Relaxed structures from a DFT study of the threading screw (c-type) dislocation in ZnO (P63mc)

They can include metastable forms and reference structures, such as a clean host or a free molecule. Learned potentials proposed many of the starting structures, and made any amorphous part.

A clean dipole's atoms and cell (336 O and 336 Zn atoms), relaxed in r2SCAN:
672
Lattice="17.7425 -19.5629 2.58 20.9878 19.5629 -2.5808 0 0 10.4225" pbc="T T T"
O 26.854 12.098 -1.491
O 17.269 12.106 -1.408
O 20.456 12.129 -1.272
O 23.661 12.14 -1.302
O 18.849 14.959 -1.162
Zn 13.963 10.248 -1.068
O 22.06 14.961 -1.102
Zn 15.603 7.473 -0.868
Zn 26.92 10.218 -0.914
Zn 15.6 13.001 -0.882
Zn 25.282 7.46 -0.784
Zn 17.22 10.237 -0.805
O 20.435 17.775 -0.833
Zn 18.827 7.438 -0.681
Zn 22.063 7.446 -0.651
Zn 20.444 10.248 -0.685
Zn 23.676 10.258 -0.723
Zn 25.308 13.046 -0.708
Zn 18.827 13.054 -0.655
Zn 17.203 4.651 -0.592
Zn 22.062 13.054 -0.599
Zn 17.197 15.845 -0.555
Zn 23.683 4.645 -0.549
Zn 20.444 4.65 -0.49
Zn 20.442 15.846 -0.406
Zn 23.69 15.841 -0.426
Zn 22.069 1.868 -0.231
Zn 23.698 -0.892 0.125
Zn 1.076 0.906 0.09
Zn 4.336 0.891 0.095
Zn 36.549 0.896 0.127
Zn 13.938 -0.842 0.206
Zn 7.582 0.848 0.208
O 9.265 1.915 0.173
O 31.621 1.922 0.237
O 7.561 4.685 0.157
O 33.324 4.694 0.228
Zn 26.943 -0.847 0.264
Zn 33.303 0.851 0.265
O 9.204 7.44 0.43
Zn 15.602 -3.661 0.531
Zn 5.915 3.664 0.541
O 31.685 7.452 0.543
Zn 25.275 -3.665 0.584
Zn 34.972 3.668 0.593
O 10.84 4.622 0.617
O 30.198 -4.622 0.687
O 30.049 4.627 0.7
O 12.418 7.45 0.791
Zn 26.87 -6.526 0.945
Zn 12.435 -3.764 0.939
Zn 7.515 6.526 0.874
O 28.476 7.454 0.905
O 14.018 10.268 0.913
Zn 28.44 -3.767 1.012
O 8.945 -1.892 0.993
O 12.574 1.897 0.999
Zn 9.084 3.768 0.95
Zn 31.807 3.77 1.023
O 7.431 -4.679 1.077
O 33.446 -4.678 1.149
O 31.933 -1.891 1.057
O 28.313 1.896 1.064
O 14.087 4.685 1.089
O 15.652 7.472 1.109
O 26.868 10.25 1.065
O 15.653 13.041 1.095
Zn 10.77 -6.495 1.217
O 26.803 4.684 1.162
Zn 10.748 6.498 1.235
O 25.237 7.464 1.192
O 17.253 10.256 1.172
Zn 30.102 -6.493 1.321
Zn 10.789 -1.444 1.281
Zn 30.088 -1.445 1.345
Zn 10.73 1.447 1.289
Zn 30.145 6.497 1.339
O 18.845 7.431 1.298
O 22.05 7.441 1.328
O 20.449 10.269 1.294
O 23.649 10.282 1.256
O 18.851 13.098 1.324
O 25.268 13.094 1.273
Zn 9.166 -9.322 1.361
O 4.287 -4.608 1.377
Zn 30.158 1.448 1.352
O 17.231 4.615 1.389
O 23.657 4.611 1.431
Zn 12.352 9.326 1.385
O 22.053 13.096 1.379
O 17.252 15.922 1.427
Zn 9.111 -3.795 1.533
Zn 12.408 3.799 1.544
O 20.446 4.61 1.491
Zn 28.542 9.32 1.536
Zn 13.956 12.14 1.534
Zn 7.536 -6.566 1.608
Zn 31.766 -3.792 1.607
O 5.943 -1.776 1.597
O 34.937 -1.774 1.645
O 15.576 1.784 1.602
Zn 28.482 3.796 1.618
Zn 13.982 6.571 1.625
O 20.455 15.906 1.572
O 23.665 15.901 1.552
O 2.702 -1.792 1.73
O 18.817 1.799 1.735
O 25.309 1.781 1.65
Zn 26.906 6.566 1.716
Zn 15.586 9.35 1.691
Zn 26.902 12.096 1.743
O 22.07 1.795 1.753
Zn 25.285 9.332 1.8
Zn 17.224 12.109 1.827
Zn 17.198 6.523 1.89
Zn 23.68 6.515 1.943
Zn 18.83 9.311 1.882
Zn 22.061 9.321 1.92
Zn 23.678 12.131 1.93
Zn 5.943 -3.721 1.97
Zn 15.576 3.727 1.98
Zn 25.309 3.723 2.036
Zn 20.444 6.515 1.999
Zn 20.442 12.123 1.96
O 17.169 -0.991 2.078
O 20.443 -0.985 2.071
O 23.714 -0.995 2.111
O 1.075 0.992 2.073
O 4.349 0.998 2.08
O 36.534 1.001 2.112
Zn 18.823 14.924 2.069
Zn 22.062 14.919 2.129
O 13.88 -1.04 2.208
Zn 7.61 -0.938 2.228
Zn 13.909 0.944 2.231
O 7.639 1.047 2.21
Zn 18.817 3.728 2.164
Zn 22.064 3.722 2.185
O 26.998 -1.041 2.264
Zn 33.272 -0.937 2.285
Zn 26.974 0.942 2.288
O 33.248 1.048 2.266
O 18.818 -14.908 2.427
O 18.818 -3.751 2.369
O 22.066 -3.756 2.389
Zn 4.343 -0.95 2.432
Zn 17.175 0.956 2.435
Zn 20.436 17.7 2.394
O 15.558 -14.903 2.526
O 22.076 -14.912 2.485
O 15.573 -3.752 2.511
Zn 1.079 -0.944 2.476
Zn 36.542 -0.946 2.464
Zn 20.439 0.949 2.479
Zn 23.705 0.951 2.468
O 5.944 3.757 2.521
O 17.193 -12.122 2.628
O 20.443 -12.121 2.599
O 18.818 -9.327 2.64
O 17.198 -6.532 2.614
O 20.44 -6.534 2.56
O 25.306 -3.755 2.564
O 34.942 3.76 2.573
O 23.681 -12.111 2.728
O 22.061 -9.322 2.676
O 23.688 -6.54 2.664
O 13.953 -12.092 2.81
O 15.579 -9.327 2.756
O 13.959 -6.553 2.835
Zn 18.809 -1.824 2.797
Zn 22.067 -1.828 2.815
Zn 2.708 1.828 2.802
O 25.311 -9.342 2.861
O 26.916 -6.556 2.923
O 12.366 -3.777 2.917
Zn 15.561 -1.808 2.886
Zn 25.315 -1.811 2.933
Zn 5.957 1.812 2.89
Zn 34.932 1.814 2.937
O 9.15 3.784 2.928
O 7.558 6.558 2.852
Zn 17.203 -15.881 2.999
Zn 20.435 -15.886 2.98
O 12.322 -9.304 3.012
O 28.507 -3.78 2.99
O 31.741 3.786 3
Zn 17.222 -4.626 3.123
Zn 20.437 -4.628 3.066
O 10.618 -1.333 3.129
O 10.901 1.349 3.138
Zn 18.823 -13.081 3.178
Zn 22.043 -13.083 3.232
O 28.547 -9.306 3.161
Zn 18.829 -7.446 3.231
O 10.711 -6.479 3.201
Zn 23.653 -4.631 3.163
O 30.255 -1.335 3.193
O 29.991 1.348 3.201
O 10.806 6.484 3.219
Zn 15.596 -13.075 3.281
Zn 17.218 -10.269 3.302
Zn 20.435 -10.264 3.266
O 9.104 -9.293 3.343
Zn 22.043 -7.44 3.26
O 30.158 -6.48 3.305
O 30.09 6.486 3.323
Zn 23.647 -10.253 3.383
Zn 15.624 -7.455 3.362
Zn 25.251 -7.462 3.442
Zn 14.045 -4.664 3.373
Zn 26.827 -4.664 3.444
Zn 12.433 -1.836 3.376
Zn 28.44 -1.839 3.438
Zn 9.084 1.843 3.382
Zn 31.808 1.844 3.444
Zn 7.471 4.668 3.386
O 12.414 9.299 3.367
Zn 12.389 -13.034 3.542
Zn 13.991 -10.239 3.485
O 9.024 -3.756 3.506
O 12.495 3.765 3.517
Zn 33.422 4.668 3.456
O 28.487 9.301 3.517
O 14.03 12.116 3.517
Zn 26.885 -10.253 3.635
Zn 12.379 -7.432 3.637
O 7.474 -6.522 3.585
O 31.848 -3.755 3.58
O 28.399 3.763 3.591
O 14.044 6.53 3.601
O 26.852 6.53 3.692
Zn 9.138 7.436 3.657
O 15.638 9.321 3.67
O 26.854 12.098 3.72
Zn 10.768 -10.253 3.784
Zn 28.49 -7.426 3.751
Zn 10.785 -4.593 3.814
Zn 10.732 4.596 3.826
Zn 31.759 7.43 3.77
O 25.252 9.314 3.776
O 17.269 12.106 3.803
Zn 30.088 -4.588 3.897
Zn 30.161 4.592 3.909
O 17.238 6.477 3.87
O 23.654 6.473 3.922
O 18.856 9.289 3.86
O 22.056 9.302 3.899
O 20.456 12.129 3.94
O 23.661 12.14 3.909
Zn 9.173 -7.433 3.999
O 5.878 -3.643 3.952
O 25.253 3.648 4.017
O 15.64 3.65 3.962
O 20.452 6.475 3.977
Zn 12.345 7.438 4.018
O 18.849 14.96 4.049
O 18.841 3.669 4.143
Zn 28.55 7.428 4.133
Zn 13.963 10.248 4.143
O 22.06 14.961 4.109
Zn 9.156 -1.894 4.223
O 7.497 -0.788 4.221
O 14.021 0.795 4.224
Zn 12.365 1.903 4.23
O 22.051 3.664 4.163
Zn 7.511 -4.696 4.311
Zn 31.72 -1.89 4.286
O 33.377 -0.786 4.278
O 26.869 0.791 4.282
Zn 28.526 1.896 4.294
Zn 14.008 4.702 4.324
Zn 15.604 7.473 4.343
Zn 26.92 10.218 4.297
Zn 15.6 13.002 4.329
Zn 33.365 -4.689 4.385
O 4.308 -0.874 4.412
O 36.568 -0.869 4.444
O 17.21 0.88 4.414
O 23.679 0.875 4.448
Zn 26.883 4.695 4.398
Zn 25.282 7.46 4.427
Zn 17.22 10.237 4.407
O 20.435 17.775 4.378
O 1.074 -0.88 4.456
O 20.444 0.886 4.458
Zn 18.827 7.438 4.531
Zn 20.444 10.248 4.526
Zn 23.676 10.258 4.489
Zn 25.308 13.046 4.503
Zn 4.316 -4.646 4.607
Zn 17.203 4.652 4.619
Zn 22.063 7.446 4.56
Zn 18.826 13.054 4.556
Zn 22.062 13.054 4.613
Zn 23.683 4.645 4.662
Zn 20.444 4.65 4.722
Zn 17.197 15.845 4.656
Zn 5.972 -1.864 4.817
O 18.805 -1.874 4.78
O 22.08 -1.879 4.798
O 2.712 1.879 4.785
Zn 15.547 1.87 4.822
Zn 20.442 15.846 4.806
Zn 23.69 15.841 4.785
O 15.52 -1.875 4.877
O 25.365 -1.882 4.924
Zn 34.909 -1.86 4.865
O 5.999 1.88 4.882
Zn 25.338 1.865 4.871
O 34.882 1.886 4.928
O 17.194 -15.802 4.979
O 20.442 -15.806 4.959
O 20.442 -4.65 5.046
Zn 2.703 -1.867 4.957
Zn 18.815 1.872 4.962
Zn 22.069 1.868 4.98
O 23.701 -4.656 5.145
O 17.183 -4.646 5.104
O 18.819 -13.024 5.157
O 22.061 -13.026 5.211
O 20.441 -10.232 5.245
O 18.816 -7.437 5.211
O 22.066 -7.436 5.24
O 15.572 -13.019 5.261
O 17.198 -10.236 5.28
O 15.578 -7.447 5.34
Zn 17.183 -0.887 5.304
Zn 20.441 -0.901 5.299
Zn 23.698 -0.892 5.337
Zn 1.076 0.906 5.301
Zn 4.336 0.891 5.306
Zn 36.549 0.896 5.338
Zn 17.192 -17.732 5.399
O 23.68 -10.231 5.361
O 25.306 -7.466 5.421
O 13.956 -4.68 5.356
O 26.923 -4.69 5.428
O 12.255 -1.91 5.378
O 28.624 -1.918 5.442
Zn 13.937 -0.842 5.417
Zn 7.582 0.848 5.419
O 9.264 1.915 5.385
O 31.621 1.921 5.449
O 7.561 4.685 5.369
O 33.324 4.695 5.44
O 12.344 -13.002 5.52
O 13.948 -10.217 5.465
Zn 26.943 -0.847 5.475
Zn 33.304 0.851 5.477
O 26.938 -10.254 5.617
O 12.313 -7.435 5.621
Zn 18.824 -3.674 5.601
Zn 22.056 -3.679 5.621
O 9.204 7.44 5.641
Zn 18.823 -14.932 5.658
Zn 22.037 -14.933 5.715
O 28.563 -7.446 5.735
Zn 15.602 -3.661 5.742
Zn 15.606 -14.929 5.755
Zn 20.431 -12.114 5.831
O 10.713 -10.251 5.765
Zn 17.216 -6.477 5.846
Zn 20.436 -6.479 5.792
O 10.678 -4.617 5.815
Zn 25.275 -3.665 5.796
Zn 5.915 3.664 5.752
Zn 34.972 3.668 5.805
O 10.839 4.622 5.828
O 31.685 7.452 5.754
Zn 17.217 -12.12 5.86
Zn 18.825 -9.296 5.872
Zn 22.04 -9.291 5.909
Zn 23.663 -6.485 5.896
O 30.198 -4.622 5.898
O 30.05 4.628 5.911
Zn 14.009 -12.097 6.041
Zn 23.635 -12.104 5.961
Zn 15.613 -9.307 5.99
O 9.1 -7.444 5.983
O 12.418 7.45 6.002
Zn 25.268 -9.321 6.092
Zn 14.002 -6.523 6.068
Zn 7.515 6.527 6.085
O 28.476 7.454 6.117
O 14.018 10.268 6.124
Zn 12.375 -9.306 6.241
Zn 26.87 -6.526 6.156
Zn 12.435 -3.764 6.151
Zn 28.44 -3.767 6.224
O 8.945 -1.891 6.204
O 12.574 1.898 6.211
Zn 9.084 3.767 6.161
Zn 31.807 3.77 6.234
O 7.431 -4.678 6.288
O 31.933 -1.891 6.268
O 28.313 1.897 6.275
O 14.088 4.685 6.3
O 15.652 7.472 6.32
O 26.867 10.249 6.276
O 15.653 13.04 6.306
Zn 28.491 -9.306 6.39
Zn 10.77 -6.494 6.429
O 33.446 -4.678 6.36
O 26.803 4.685 6.374
Zn 10.748 6.499 6.446
O 25.237 7.464 6.403
O 17.254 10.256 6.383
Zn 30.102 -6.492 6.533
Zn 10.79 -1.444 6.494
Zn 10.73 1.447 6.5
Zn 30.145 6.497 6.55
O 18.845 7.431 6.509
O 22.05 7.441 6.54
O 20.449 10.269 6.505
O 23.649 10.282 6.467
O 18.851 13.098 6.536
O 25.268 13.094 6.484
Zn 9.166 -9.322 6.572
O 4.287 -4.607 6.588
Zn 30.088 -1.446 6.556
Zn 30.158 1.447 6.563
O 17.232 4.615 6.6
O 23.657 4.611 6.643
Zn 12.352 9.326 6.596
O 22.053 13.096 6.591
O 17.253 15.922 6.638
Zn 9.11 -3.794 6.745
O 20.446 4.61 6.702
Zn 28.542 9.32 6.747
Zn 13.956 12.14 6.745
Zn 7.536 -6.566 6.819
Zn 31.766 -3.791 6.818
O 5.943 -1.776 6.808
O 15.576 1.784 6.813
Zn 12.408 3.8 6.755
Zn 28.482 3.797 6.829
Zn 13.982 6.572 6.836
O 20.455 15.906 6.783
O 23.665 15.901 6.763
O 2.702 -1.792 6.941
O 34.937 -1.774 6.856
O 18.817 1.799 6.946
O 25.309 1.781 6.862
Zn 26.906 6.567 6.927
Zn 15.586 9.35 6.903
O 22.07 1.795 6.964
Zn 25.285 9.332 7.011
Zn 17.224 12.109 7.038
Zn 26.902 12.095 6.954
Zn 17.198 6.523 7.101
Zn 18.83 9.311 7.093
Zn 22.061 9.321 7.131
Zn 23.678 12.131 7.142
Zn 5.943 -3.721 7.182
Zn 15.576 3.727 7.192
Zn 25.309 3.723 7.247
Zn 20.444 6.515 7.21
Zn 23.68 6.515 7.154
Zn 20.443 12.123 7.171
O 17.169 -0.991 7.289
O 20.443 -0.985 7.283
O 23.714 -0.995 7.322
O 1.075 0.992 7.285
O 4.349 0.998 7.292
O 36.534 1.001 7.323
Zn 18.823 14.924 7.28
Zn 22.062 14.919 7.34
O 17.179 -17.679 7.382
O 13.88 -1.04 7.419
Zn 7.609 -0.938 7.439
Zn 13.91 0.944 7.442
O 7.639 1.047 7.422
Zn 18.817 3.728 7.376
Zn 22.064 3.722 7.397
O 26.999 -1.041 7.475
Zn 33.272 -0.937 7.496
Zn 26.974 0.942 7.499
O 33.248 1.047 7.478
O 18.818 -14.909 7.638
O 18.818 -3.751 7.581
O 22.066 -3.756 7.6
Zn 4.343 -0.95 7.643
Zn 17.175 0.956 7.646
Zn 20.436 17.7 7.605
O 15.558 -14.903 7.738
O 22.076 -14.912 7.696
O 15.573 -3.752 7.722
Zn 1.079 -0.944 7.687
Zn 36.542 -0.946 7.676
Zn 20.439 0.949 7.69
Zn 23.705 0.951 7.679
O 5.944 3.757 7.732
O 17.193 -12.122 7.839
O 20.443 -12.121 7.81
O 17.198 -6.532 7.825
O 20.44 -6.534 7.771
O 25.306 -3.755 7.775
O 34.942 3.76 7.784
O 23.681 -12.111 7.94
O 18.818 -9.327 7.851
O 22.061 -9.322 7.888
O 23.688 -6.54 7.876
O 13.953 -12.092 8.021
O 15.579 -9.327 7.967
O 13.959 -6.553 8.046
Zn 18.809 -1.824 8.008
Zn 22.067 -1.828 8.026
Zn 2.708 1.828 8.013
O 25.311 -9.342 8.072
O 26.916 -6.556 8.134
O 12.367 -3.778 8.129
Zn 15.561 -1.808 8.097
Zn 25.315 -1.811 8.144
Zn 5.957 1.812 8.101
Zn 34.932 1.814 8.148
O 9.151 3.783 8.139
O 7.558 6.558 8.063
Zn 17.203 -15.881 8.21
Zn 20.435 -15.886 8.191
O 12.322 -9.304 8.223
O 28.507 -3.781 8.201
O 31.741 3.785 8.212
Zn 17.222 -4.626 8.334
Zn 20.437 -4.628 8.277
O 10.618 -1.339 8.342
O 10.901 1.343 8.348
Zn 18.823 -13.081 8.389
Zn 22.043 -13.083 8.443
O 28.546 -9.307 8.372
Zn 18.829 -7.446 8.443
O 10.711 -6.479 8.413
Zn 23.653 -4.631 8.375
O 30.255 -1.341 8.404
O 29.991 1.342 8.411
O 10.806 6.484 8.43
Zn 15.596 -13.075 8.492
Zn 17.219 -10.269 8.513
Zn 20.435 -10.264 8.477
Zn 22.043 -7.44 8.472
O 30.158 -6.48 8.517
O 30.09 6.486 8.534
Zn 23.647 -10.253 8.594
O 9.104 -9.293 8.554
Zn 15.624 -7.455 8.573
Zn 14.045 -4.664 8.584
Zn 12.434 -1.837 8.587
Zn 28.439 -1.839 8.65
Zn 9.085 1.842 8.593
Zn 7.472 4.668 8.597
O 12.414 9.299 8.578
Zn 13.991 -10.239 8.697
Zn 25.251 -7.462 8.653
Zn 26.827 -4.664 8.655
O 9.023 -3.758 8.718
Zn 31.807 1.843 8.655
O 12.494 3.764 8.728
Zn 33.421 4.668 8.667
O 28.487 9.301 8.729
O 14.03 12.116 8.728
Zn 12.39 -13.034 8.754
Zn 26.885 -10.253 8.846
Zn 12.379 -7.432 8.849
O 7.473 -6.523 8.796
O 31.849 -3.757 8.791
O 28.4 3.762 8.802
O 14.044 6.53 8.813
O 26.853 6.529 8.903
Zn 9.138 7.436 8.868
O 15.638 9.321 8.881
Zn 10.768 -10.253 8.995
Zn 28.489 -7.426 8.962
Zn 10.785 -4.592 9.025
Zn 10.732 4.597 9.038
Zn 31.759 7.43 8.981
O 25.252 9.314 8.987
Zn 30.088 -4.588 9.108
Zn 30.161 4.593 9.121
O 17.238 6.477 9.082
O 23.654 6.472 9.134
O 18.856 9.289 9.072
O 22.056 9.302 9.11
Zn 9.172 -7.433 9.21
O 5.878 -3.643 9.164
O 15.64 3.65 9.174
O 25.253 3.647 9.229
O 20.452 6.475 9.188
Zn 12.345 7.438 9.23
Zn 28.55 7.428 9.344
Zn 9.154 -1.896 9.435
O 7.497 -0.788 9.432
O 14.022 0.795 9.435
Zn 12.364 1.901 9.441
O 18.841 3.669 9.354
O 22.051 3.664 9.374
Zn 7.51 -4.697 9.523
Zn 31.721 -1.891 9.498
O 33.377 -0.786 9.489
O 26.869 0.791 9.492
Zn 28.527 1.895 9.505
Zn 14.007 4.702 9.536
Zn 33.366 -4.69 9.596
O 4.308 -0.874 9.623
O 17.21 0.88 9.626
Zn 26.884 4.695 9.609
O 1.074 -0.88 9.667
O 36.568 -0.869 9.655
O 20.444 0.886 9.67
O 23.68 0.875 9.659
Zn 4.316 -4.646 9.818
Zn 5.972 -1.865 10.028
O 18.806 -1.874 9.991
O 22.08 -1.879 10.009
O 2.712 1.879 9.996
Zn 15.547 1.87 10.034
O 15.52 -1.875 10.088
O 25.365 -1.882 10.135
Zn 34.909 -1.86 10.076
O 5.999 1.88 10.093
Zn 25.339 1.865 10.083
O 34.882 1.886 10.14
O 17.194 -15.802 10.19
O 20.442 -15.806 10.17
Zn 2.703 -1.867 10.168
Zn 18.815 1.872 10.173
O 17.184 -4.646 10.315
O 20.442 -4.65 10.257
O 18.819 -13.024 10.368
O 22.061 -13.026 10.422
O 18.816 -7.438 10.422
O 23.701 -4.656 10.357
O 15.572 -13.019 10.472
O 17.199 -10.236 10.492
O 20.441 -10.232 10.456
O 22.066 -7.436 10.451
Zn 17.183 -0.887 10.515
Zn 20.441 -0.901 10.51
Zn 17.192 -17.732 10.61
O 23.68 -10.231 10.572
O 25.306 -7.466 10.633
O 15.578 -7.447 10.551
O 13.957 -4.681 10.567
O 26.923 -4.69 10.639
O 12.256 -1.91 10.59
O 12.344 -13.002 10.731
O 13.948 -10.217 10.676
O 28.624 -1.917 10.653
O 26.938 -10.254 10.828
O 12.313 -7.435 10.833
Zn 18.824 -3.674 10.813
Zn 22.056 -3.679 10.832
Zn 18.823 -14.932 10.869
Zn 22.037 -14.933 10.926
O 28.563 -7.447 10.946
Zn 15.606 -14.929 10.967
Zn 20.431 -12.114 11.042
O 10.713 -10.251 10.976
Zn 20.436 -6.479 11.003
O 10.678 -4.617 11.026
Zn 17.217 -12.12 11.071
Zn 18.825 -9.296 11.084
Zn 22.04 -9.291 11.12
Zn 17.216 -6.477 11.057
Zn 23.663 -6.485 11.107
Zn 23.635 -12.105 11.172
Zn 15.613 -9.307 11.201
O 9.1 -7.444 11.194
Zn 14.009 -12.098 11.252
Zn 25.268 -9.321 11.304
Zn 14.003 -6.523 11.279
Zn 12.375 -9.307 11.453
Zn 28.491 -9.306 11.602
O 17.179 -17.679 12.594
